Relaxed structures: amorphous Ge37Sb32Te26Se5

A learned potential made each cell by melting and quenching, and DFT then relaxed it at 0 K.

A cell of the glass, with its volume free (37 Ge, 32 Sb, 5 Se and 26 Te atoms), relaxed in r2SCAN+rVV10:
100
Lattice="14.4495 0 0 0 14.4495 0 0 0 14.4495" pbc="T T T"
Ge 4.762 12.035 0.221
Ge 9.925 2.229 0.308
Ge 8.045 7.053 0.284
Sb 0.686 13.381 0.429
Ge 11.428 8.777 0.511
Ge 7.029 11.155 0.725
Sb 6.703 4.877 1.009
Ge 13.126 0.657 1.112
Ge 12.897 10.734 1.068
Ge 2.398 3.066 1.378
Ge 14.358 2.944 1.516
Te 4.916 14.338 1.468
Ge 2.431 0.587 1.736
Sb 10.408 4.542 1.696
Te 3.133 10.599 1.731
Te 8.448 0.639 1.758
Sb 13.22 5.376 1.804
Te 2.767 6.895 2.063
Te 9.564 8.001 2.25
Te 10.722 11.876 2.439
Ge 1.036 11.887 2.757
Ge 3.242 4.578 3.244
Ge 12.247 13.975 3.236
Te 13.999 9.663 3.348
Sb 7.431 10.723 3.418
Ge 10.175 0.834 3.726
Ge 0.296 6.915 3.651
Te 6.133 8.237 3.878
Ge 1.995 0.654 4.148
Sb 5.814 4.779 4.068
Ge 3.48 8.698 4.102
Sb 6.103 1.917 4.184
Te 14.348 2.288 4.241
Te 10.042 3.446 4.226
Se 5.744 12.373 4.636
Ge 0.963 13.043 5.121
Sb 1.531 4.775 5.314
Ge 11.225 8.504 5.446
Te 12.818 12.396 5.657
Sb 3.991 1.036 5.897
Se 13.073 6.857 5.852
Te 9.301 6.69 6.048
Sb 9.094 14.408 6.008
Ge 12.334 4.398 6.264
Te 3.169 7.032 6.412
Te 2.458 11.321 6.43
Sb 7.679 2.445 6.573
Se 8.48 10.663 6.769
Sb 5.414 5.287 6.936
Ge 6.36 11.812 6.911
Ge 7.209 8.406 6.953
Sb 3.244 3.443 7.293
Te 11.212 1.21 7.43
Te 1.141 0.342 7.471
Ge 10.635 5.356 7.915
Se 5 9.988 7.893
Te 11.909 9.397 8.048
Ge 12.314 13.348 8.104
Ge 0.159 10.966 8.177
Ge 5.339 13.572 8.409
Te 14.104 3.762 8.456
Ge 2.767 12.911 8.638
Ge 6.845 1.084 8.74
Sb 0.115 6.65 8.755
Ge 8.658 4.267 8.989
Sb 10.524 11.647 9.36
Te 8.435 8.438 9.575
Sb 11.833 7.018 9.794
Sb 14.38 13.387 9.827
Sb 9.175 0.159 9.853
Sb 3.004 1.708 9.962
Se 1.046 9.516 9.978
Sb 6.053 9.77 10.366
Sb 5.638 2.789 10.492
Sb 3.956 7.487 10.494
Ge 8.06 6.069 10.654
Ge 5.838 12.488 10.658
Sb 12.466 3.99 10.785
Sb 9.869 2.746 10.87
Ge 5.691 5.509 11.173
Te 1.465 6.005 11.306
Ge 13.421 9.301 11.355
Te 12.446 11.919 11.517
Ge 1.946 3.466 11.711
Te 7.742 13.522 12.139
Sb 3.649 11.973 12.168
Sb 2.929 0.266 12.516
Te 14.122 2.457 12.54
Sb 9.626 5.953 12.837
Te 9.999 9.783 13.012
Sb 5.408 1.606 13.244
Sb 8.115 3.452 13.22
Te 11.456 0.576 13.424
Sb 3.994 8 13.394
Sb 6.766 9.06 13.499
Ge 4.974 5.506 13.557
Ge 3.505 3.532 13.669
Sb 12.872 6.806 13.738
Te 0.357 8.892 13.709
Ge 9.336 12.239 14.394

A cell of the glass, with its volume free (37 Ge, 32 Sb, 5 Se and 26 Te atoms), relaxed in r2SCAN+rVV10:
100
Lattice="14.4818 0 0 0 14.4818 0 0 0 14.4818" pbc="T T T"
Se 7.663 0.376 0.062
Ge 2.756 2.463 0.194
Te 10.48 2.308 0.427
Sb 11.738 4.806 0.733
Te 3.899 9.763 0.705
Se 12.987 11.806 0.668
Ge 0.153 10.002 0.924
Sb 0.252 6.733 1.032
Sb 1.983 0.052 1.225
Sb 14.401 3.894 1.237
Ge 3.74 4.395 1.456
Te 10.889 8.53 1.582
Se 5.874 3.243 1.72
Te 6.909 7.112 1.811
Te 4.708 13.812 1.857
Te 9.575 12.725 2.027
Ge 11.498 10.927 2.295
Te 12.911 0.175 2.76
Sb 2.313 7.481 2.86
Ge 8.645 8.7 2.931
Te 1.448 11.357 3.065
Sb 7.473 11.112 3.167
Ge 5.019 1.676 3.322
Te 8.941 2.942 3.393
Ge 2.363 1.587 3.534
Te 11.503 5.614 3.498
Ge 0.839 3.562 3.895
Ge 3.294 5.114 3.864
Sb 7.522 0.612 3.957
Ge 5.672 6.379 4.045
Ge 13.911 12.662 4.187
Sb 3.988 12.402 4.306
Ge 13.286 2.116 4.456
Te 0.324 8.209 4.722
Te 5.002 8.857 4.738
Sb 12.091 10.813 4.895
Sb 11.071 3.445 5.201
Se 9.231 8.203 5.211
Sb 8.029 5.856 5.284
Ge 2.689 0 5.384
Sb 10.254 12.959 5.597
Sb 8.147 11.004 6.033
Sb 0.03 5.734 6.078
Sb 0.522 13.375 6.462
Te 6.04 12.998 6.635
Ge 13.846 1.227 6.689
Sb 5.451 2.874 6.677
Sb 7.589 0.891 6.829
Ge 3.799 8.246 7.002
Sb 2.822 5.764 7.081
Sb 2.381 10.525 7.107
Sb 1.504 2.791 7.181
Sb 3.654 0.899 7.727
Ge 7.418 6.158 7.833
Te 12.466 6.835 7.755
Te 14.267 9.729 8.103
Te 6.155 8.47 8.327
Sb 11.216 12.962 8.341
Te 11.888 1.225 8.457
Te 9.989 9.259 8.748
Ge 11.166 4.723 8.792
Ge 6.152 4.279 8.87
Ge 13.944 12.37 9.094
Ge 9.463 6.616 9.212
Te 0.421 3.967 9.47
Ge 2.067 6.153 9.671
Sb 2.642 11.589 9.736
Sb 8.313 3.068 10.044
Sb 7.063 0.442 10.145
Sb 5.427 11.961 10.174
Ge 9.159 13.017 10.243
Ge 4.466 5.434 10.412
Ge 5.876 7.586 10.839
Ge 14.381 9.34 10.819
Te 3.077 1.879 10.95
Ge 8.913 10.476 10.869
Ge 8.181 6.778 11.324
Sb 1.11 14.24 11.251
Sb 2.484 9.175 11.43
Te 11.732 4.482 11.578
Ge 6.493 9.93 11.593
Te 13.312 11.579 11.625
Te 12.571 7.772 11.853
Te 10.752 13.855 12.24
Te 7.824 4.403 12.541
Ge 11.691 1.999 12.565
Ge 5.147 4.54 12.6
Ge 6.152 0.413 12.714
Ge 4.855 12.817 12.661
Sb 10.765 9.82 12.773
Sb 0.886 3.326 12.981
Ge 4.574 2.209 13.062
Te 1.986 6.565 13.272
Se 9.069 7.809 13.288
Ge 2.465 13.073 13.29
Sb 13.985 0.858 13.392
Ge 1.921 10.679 13.67
Ge 8.645 12.735 13.843
Sb 6.208 10.989 14.08
Ge 4.485 6.23 14.34

A cell of the glass, with its volume free (37 Ge, 32 Sb, 5 Se and 26 Te atoms), relaxed in r2SCAN+rVV10:
100
Lattice="14.4117 0 0 0 14.4117 0 0 0 14.4117" pbc="T T T"
Sb 3.749 7.556 0.471
Sb 11.567 8.556 0.498
Ge 12.549 1.704 0.734
Te 7.203 2.502 0.894
Ge 6.246 8.781 0.893
Ge 0.704 12.652 0.909
Ge 7.656 6.789 1.086
Sb 14.145 7.335 1.208
Sb 2.249 10.456 1.201
Ge 12.671 12.433 1.172
Sb 5.814 13.529 1.491
Ge 3.778 0.863 1.604
Sb 0.375 2.766 1.72
Ge 8.923 13.987 1.94
Ge 9.897 7.154 1.993
Ge 11.485 14.388 2.14
Ge 10.98 4.965 2.173
Ge 11.313 10.624 2.182
Sb 4.914 3.437 2.333
Ge 8.954 11.419 2.27
Sb 1.418 0.115 2.663
Ge 4.267 11.624 2.658
Ge 6.403 5.681 2.921
Sb 13.502 5.207 3.079
Ge 5.618 9.569 3.123
Te 0.605 9.154 3.234
Sb 4.214 7.253 3.361
Te 9.738 3.643 4.026
Ge 7.88 9.874 4.032
Te 8.318 0.392 4.488
Sb 9.652 7.927 4.514
Ge 12.222 0.111 4.566
Sb 2.561 12.347 4.63
Sb 11.949 10.042 4.737
Se 13.533 12.451 4.665
Te 2.08 4.632 4.779
Te 14.035 2.061 4.902
Sb 7.875 5.496 5.137
Sb 6.349 12.932 5.133
Te 12.971 6.394 5.812
Ge 1.277 7.09 5.756
Te 3.789 10.189 5.964
Te 3.047 0.314 6.123
Te 5.952 2.902 6.086
Ge 7.948 11.113 6.153
Ge 10.34 11.629 6.232
Te 4.989 6.902 6.735
Sb 10.574 14.273 6.7
Ge 0.327 12.53 6.934
Sb 13.462 3.872 7.067
Sb 3.665 4.372 7.215
Te 10.784 3.125 7.294
Sb 5.517 0.068 7.448
Se 14.276 10.074 7.442
Ge 7.37 3.775 8.388
Ge 2.812 10.608 8.379
Te 12.93 13.998 8.417
Ge 7.219 10.494 8.492
Ge 10.804 10.815 8.523
Te 1.499 6.535 8.582
Te 10.326 8.165 8.718
Ge 3.635 8.081 8.761
Sb 7.465 7.731 8.94
Te 5.154 11.918 9.338
Te 7.995 1.316 9.403
Ge 13.049 10.37 9.458
Se 1.815 2.197 9.67
Ge 4.212 1.674 9.827
Ge 11.068 2.629 9.96
Te 5.179 4.247 10.037
Te 8.912 11.776 10.04
Te 9.614 4.963 10.162
Te 13.244 4.452 10.482
Sb 13.285 7.968 10.657
Ge 1.623 4.342 10.763
Te 1.457 13.128 10.848
Sb 4.112 7.334 11.411
Sb 3.062 10.056 11.393
Sb 11.311 14.366 11.398
Ge 14.059 11.368 11.481
Ge 8.618 2.466 11.746
Sb 10.67 8.72 11.722
Te 6.894 8.02 11.798
Se 4.774 0.963 12.216
Ge 10.198 6.18 12.391
Sb 13.535 1.321 12.721
Sb 0.582 9.17 12.7
Ge 6.539 3.548 12.849
Te 11.9 11.963 12.987
Sb 6.245 12.754 13.109
Sb 12.58 5.247 13.201
Te 9.147 0.202 13.327
Ge 7.865 5.758 13.271
Ge 1.07 14.006 13.272
Se 4.073 11.242 13.482
Sb 1.701 3.541 13.557
Ge 2.928 1.174 13.708
Sb 4.271 4.742 14.234
Te 8.041 10.573 14.275
Sb 10.692 3.424 14.407

A cell of the glass, with its volume free (37 Ge, 32 Sb, 5 Se and 26 Te atoms), relaxed in r2SCAN+rVV10:
100
Lattice="14.4686 0 0 0 14.4686 0 0 0 14.4686" pbc="T T T"
Sb 13.33 6.358 0.241
Te 6.451 9.904 0.339
Se 10.357 1.245 0.534
Sb 8.624 7.122 0.965
Sb 7.735 1.195 1.143
Ge 9.631 4.64 1.247
Te 4.419 2.8 1.471
Te 1.395 6.629 1.453
Ge 10.503 8.888 1.645
Ge 3.171 0.468 1.733
Se 13.818 1.766 1.741
Te 4.919 13.044 2.255
Sb 12.026 4.447 2.517
Sb 11.604 0.248 2.593
Sb 2.061 10.469 2.639
Te 5.106 6.623 2.725
Te 8.846 12.848 2.744
Te 14.43 12.409 2.84
Ge 0.325 8.422 3.027
Ge 12.266 8.349 3.27
Ge 7.571 7.209 3.374
Ge 9.697 10.45 3.416
Te 8.452 3.499 3.457
Sb 1.372 0.239 3.785
Ge 11.194 6.304 4.321
Sb 0.506 4.788 4.353
Sb 11.01 2.42 4.5
Se 11.833 10.344 4.544
Ge 7.896 9.312 4.648
Te 5.803 1.598 4.686
Te 3.079 3.344 4.858
Ge 8.716 5.682 4.929
Sb 5.464 10.36 4.911
Ge 4.611 5.607 5.049
Sb 3.029 12.597 4.989
Ge 0.931 7.343 5.136
Sb 8.197 14.076 5.277
Ge 3.136 7.219 6.139
Te 10.694 12.914 6.126
Te 13.574 1.051 6.424
Ge 6.692 5.271 6.41
Sb 12.532 5.461 6.47
Te 1.032 10.996 6.462
Ge 1.276 4.171 6.846
Te 9.138 8.573 6.813
Ge 6.465 2.845 6.916
Sb 6.673 12.116 6.861
Ge 4.666 8.9 7.037
Sb 4.532 14.066 6.985
Sb 13.662 8.058 7.074
Ge 12.877 13.245 7.819
Sb 8.766 1.99 8.001
Ge 9.699 11.02 7.96
Ge 2.473 5.921 8.083
Ge 2.89 10.309 8.226
Ge 14.28 2.749 8.262
Sb 6.453 7.144 8.334
Sb 4.247 2.644 8.42
Te 10.469 5.458 8.493
Ge 3.254 12.668 8.913
Te 12.146 10.343 9.001
Ge 0.743 7.219 9.13
Sb 0.824 13.747 9.4
Sb 7.353 14.326 9.353
Ge 12.525 4.111 9.469
Sb 4.482 5.332 9.664
Te 11.645 0.044 9.887
Ge 5.7 10.448 9.876
Sb 7.797 3.75 10.137
Sb 1.374 1.974 10.362
Sb 1.918 9.24 10.458
Ge 13.723 5.966 10.608
Te 8.278 10.791 10.631
Sb 5.717 1.773 10.703
Sb 11.564 7.597 10.828
Te 4.618 12.605 11.137
Ge 11.836 12.053 11.152
Sb 4.572 8.324 11.255
Te 0.079 12.127 11.577
Sb 11.628 2.898 11.657
Sb 9.019 14.086 11.698
Ge 9.046 2.292 11.982
Ge 14.141 2.414 12.474
Ge 0.11 4.935 12.757
Te 10.803 5.443 12.762
Sb 8.446 9.059 12.782
Se 2.439 5.513 12.898
Te 13.068 8.994 12.985
Sb 3.961 3.292 13.159
Te 6.284 5.019 13.25
Te 6.762 14.101 13.503
Te 2.318 14.454 13.772
Ge 10.806 10.018 13.976
Ge 8.203 3.346 14.092
Ge 4.283 8.199 14.053
Ge 14.174 0.542 14.18
Ge 4.681 11.984 14.176
Te 2.404 10.237 14.263
Ge 13.695 12.493 14.32
Se 11.182 12.36 14.358

A cell of the glass, with its volume free (37 Ge, 32 Sb, 5 Se and 26 Te atoms), relaxed in r2SCAN+rVV10:
100
Lattice="14.4131 0 0 0 14.4131 0 0 0 14.4131" pbc="T T T"
Te 9.251 5.05 0.324
Te 1.593 3.162 0.461
Sb 7.507 0.882 0.589
Sb 10.939 10.197 0.79
Sb 9.334 12.694 0.855
Sb 2.638 9.488 1.014
Ge 5.188 4.483 1.149
Te 13.289 7.522 1.295
Ge 11.56 14.21 1.457
Sb 11.567 3.765 1.714
Ge 14.005 13.553 1.658
Ge 7.326 5.508 2
Ge 6.74 10.188 2.024
Ge 4.424 10.668 2.68
Te 4.395 2.572 2.843
Ge 7.368 7.888 2.843
Ge 14.214 11.344 2.847
Ge 10.489 1.576 2.901
Se 3.207 6.386 2.865
Se 4.285 13.038 3.035
Ge 7.973 1.701 3.111
Ge 11.732 6.128 3.195
Ge 14.189 8.876 3.348
Te 8.189 11.888 3.382
Te 13.961 3.073 3.517
Te 9.854 8.252 3.741
Se 12.027 11.824 3.816
Sb 0.576 0.371 3.864
Ge 7.793 4.061 3.916
Ge 1.92 7.836 4.284
Ge 3.845 4.614 4.427
Sb 3.832 9.612 5.016
Te 1.405 11.764 5.025
Te 6.019 7.723 5.085
Ge 7.121 0.624 5.199
Ge 11.159 1.099 5.198
Ge 5.308 13.274 5.247
Ge 12.832 13.732 5.152
Sb 10.055 4.685 5.258
Se 13.201 6.393 5.322
Ge 12.502 8.809 5.32
Ge 6.007 4.38 5.615
Sb 12.686 3.056 6.113
Te 1.949 4.01 6.096
Ge 9.016 7.071 6.235
Te 3.55 0.504 6.41
Ge 5.585 2.103 6.518
Ge 9.141 0.969 6.572
Sb 1.283 6.718 6.65
Ge 14.111 10.381 6.574
Ge 5.197 11.218 6.813
Se 10.359 11.825 7.091
Ge 12.718 12.359 7.219
Ge 9.122 3.357 7.364
Sb 7.298 9.547 7.591
Te 0.125 1.32 7.783
Sb 7.186 5.168 7.94
Te 3.979 6.406 7.976
Te 10.855 7.984 8.011
Ge 9.397 13.688 8.292
Te 1.392 9.681 8.452
Sb 3.24 11.869 8.588
Sb 6.78 13.2 8.941
Sb 6.168 2.751 9.099
Sb 11.099 3.272 9.192
Ge 5.487 8.222 9.173
Ge 11.939 5.901 9.281
Sb 13.65 13.599 9.406
Sb 3.497 3.672 9.734
Sb 0.202 6.044 9.685
Sb 11.048 0.281 10.127
Sb 7.455 10.795 10.243
Sb 4.538 10.275 10.621
Te 11.227 10.446 10.585
Ge 9.524 8.371 11.015
Te 3.392 1.016 11.123
Te 0.134 3.606 11.112
Te 6.492 6.681 11.175
Te 9.232 3.58 11.275
Sb 6.328 0.363 11.4
Sb 13.835 8.041 11.626
Ge 4.183 5.316 11.829
Te 11.388 6.462 11.853
Sb 2.93 7.806 11.854
Sb 0.287 11.593 12.208
Te 9.26 13.732 12.167
Sb 11.932 11.719 12.941
Ge 9.668 1.819 13.344
Te 6.005 3.095 13.47
Sb 0.639 14.109 13.646
Te 12.407 1.272 13.736
Sb 13.91 4.611 13.66
Ge 0.895 7.008 13.72
Ge 3.786 1.327 13.813
Te 9.008 8.687 13.779
Sb 6.631 10.414 13.764
Te 2.777 11.811 13.79
Sb 5.499 13.457 13.95
Sb 4.756 8.055 14.081
Ge 3.138 5.346 14.292

A cell of the glass, with its volume free (37 Ge, 32 Sb, 5 Se and 26 Te atoms), relaxed in r2SCAN+rVV10:
100
Lattice="14.4729 0 0 0 14.4729 0 0 0 14.4729" pbc="T T T"
Sb 11.123 4.641 0.163
Te 14.417 6.59 0.311
Se 13.884 2.475 0.391
Sb 3.444 3.975 0.388
Ge 10.209 7.131 0.41
Ge 9.257 11.053 0.432
Ge 7.686 7.379 0.708
Sb 14.008 13.805 0.664
Sb 7.174 3.417 0.88
Sb 2.387 0.223 1.136
Sb 4.182 10.555 1.175
Sb 10.741 0.997 1.323
Sb 4.118 6.467 1.676
Ge 7.98 9.543 1.898
Sb 5.386 0.993 2.001
Ge 9.591 3.379 2.046
Sb 1.369 2.817 2.098
Te 11.731 8.652 2.057
Te 0.236 11.313 2.106
Ge 6.65 5.706 2.191
Te 9.353 13.092 2.213
Ge 2.711 12.355 2.482
Ge 6.307 11.191 2.643
Ge 6.904 13.557 3.397
Ge 13.343 4.955 3.547
Te 12.478 1.034 3.597
Te 1.133 6.546 3.688
Ge 7.894 6.164 4.276
Sb 8.889 8.753 4.292
Ge 4.166 8.375 4.435
Sb 9.772 4.239 4.675
Ge 13.85 11.737 4.66
Se 11.494 11.8 4.945
Te 11.777 6.643 5.044
Te 6.293 9.982 5.036
Ge 2.893 12.466 4.967
Te 3.154 1.676 5.1
Te 7.469 2.356 5.146
Sb 0.708 14.001 5.167
Ge 11.162 14.174 5.513
Se 14.068 3.557 5.551
Ge 2.666 10.077 5.634
Sb 0.034 9.415 5.797
Ge 1.298 5.173 5.872
Sb 4.908 14.05 5.948
Ge 8.501 14.289 5.864
Sb 3.835 4.304 6.065
Ge 6.779 6.106 6.495
Te 4.459 7.297 6.886
Ge 7.095 3.767 7.412
Te 8.389 7.826 7.703
Ge 0.404 13.329 7.705
Ge 12.528 14.082 7.695
Sb 12.553 5.899 7.777
Te 7.316 11.673 7.921
Te 0.79 6.642 7.995
Ge 0.467 10.892 8.012
Te 3.031 10.404 8.276
Te 8.707 0.783 8.423
Te 11.691 8.536 8.45
Ge 4.37 0.328 8.505
Te 9.426 4.116 8.64
Te 11.14 12.075 8.713
Ge 5.509 2.559 8.913
Te 3.511 4.237 8.866
Ge 6.321 9.318 8.937
Sb 12.281 1.816 9.124
Te 0.604 2.465 9.084
Ge 1.916 0.145 9.197
Ge 7.828 13.282 9.901
Se 6.293 6.156 9.961
Sb 13.359 10.203 10.046
Sb 8.9 6.413 10.302
Ge 5.42 13.673 10.454
Ge 6.343 2.837 11.239
Te 12.582 5.089 11.241
Ge 0.595 8.54 11.319
Sb 10.197 12.904 11.28
Sb 3.968 11.657 11.409
Sb 8.925 2.319 11.54
Te 2.595 6.788 11.483
Te 7.316 9.027 11.528
Ge 1.997 13.51 11.465
Te 12.079 0.65 11.687
Ge 5.106 0.985 12.146
Sb 5.181 5.113 12.083
Sb 0.05 3.123 12.263
Sb 14.205 12.466 12.449
Ge 13.309 7.291 12.526
Sb 10.884 8.41 12.594
Sb 2.58 1.22 12.825
Sb 7.709 11.505 12.76
Sb 8.679 4.75 13.079
Ge 1.562 5.162 13.307
Te 1.229 10.186 13.29
Se 8.46 0.353 13.481
Sb 5.44 7.583 13.705
Ge 5.28 12.122 13.757
Ge 6.097 0.016 14.129
Sb 11.802 10.515 14.364
